Relaxed crystal structures

Ag2Au2In (C2/c), relaxed in r2SCAN:
{"group": "C2/c", "cell": {"a": 9.944, "b": 5.216, "c": 7.65, "beta": 113.69}, "sites": [["Ag", "8f", 0.1023, 0.151, 0.4492], ["Au", "8f", 0.1979, 0.334, 0.152], ["In", "4e", 0, 0.6492, 0.25]]}

Rb2AgIn7 (P-4m2), relaxed in r2SCAN:
{"group": "P-4m2", "cell": {"a": 4.925, "c": 12.486}, "sites": [["Rb", "2g", 0, 0.5, 0.244], ["Ag", "1a", 0, 0, 0], ["In", "1b", 0.5, 0.5, 0], ["In", "1c", 0.5, 0.5, 0.5], ["In", "1d", 0, 0, 0.5], ["In", "2g", 0, 0.5, 0.6407], ["In", "2g", 0, 0.5, 0.8764]]}

Rb2AgIn7 (P4mm), relaxed in r2SCAN:
{"group": "P4mm", "cell": {"a": 4.885, "c": 12.623}, "sites": [["Rb", "1a", 0, 0, 0], ["Rb", "1b", 0.5, 0.5, 0.4942], ["Ag", "1a", 0, 0, 0.3765], ["In", "1a", 0, 0, 0.6007], ["In", "1b", 0.5, 0.5, 0.1168], ["In", "1b", 0.5, 0.5, 0.8849], ["In", "2c", 0.5, 0, 0.2568], ["In", "2c", 0.5, 0, 0.7449]]}

CaAg5In (Pnma), relaxed in r2SCAN:
{"group": "Pnma", "cell": {"a": 9.021, "b": 5.634, "c": 11.305}, "sites": [["Ca", "4c", 0.2571, 0.25, 0.5588], ["Ag", "8d", 0.063, 0.507, 0.3074], ["In", "4c", 0.1464, 0.25, 0.8523], ["Ag", "4c", 0.3156, 0.25, 0.2618], ["Ag", "4c", 0.0686, 0.25, 0.0869], ["Ag", "4c", 0.3983, 0.25, 0.0205]]}

Sr3Ag2In3 (Cmcm), relaxed in r2SCAN:
{"group": "Cmcm", "cell": {"a": 4.992, "b": 11.383, "c": 16.654}, "sites": [["Sr", "4c", 0, 0.1237, 0.25], ["Sr", "8f", 0, 0.4099, 0.1079], ["Ag", "8f", 0, 0.2948, 0.5995], ["In", "4c", 0, 0.8259, 0.25], ["In", "8f", 0, 0.1205, 0.0388]]}

Ca3Ag3In8 (Immm), relaxed in r2SCAN:
{"group": "Immm", "cell": {"a": 4.698, "b": 10.774, "c": 13.452}, "sites": [["Ca", "2a", 0, 0, 0], ["Ca", "4i", 0, 0, 0.2988], ["Ag", "2d", 0.5, 0, 0.5], ["Ag", "4h", 0, 0.1669, 0.5], ["In", "8l", 0, 0.2914, 0.1327], ["In", "8l", 0, 0.3662, 0.3493]]}
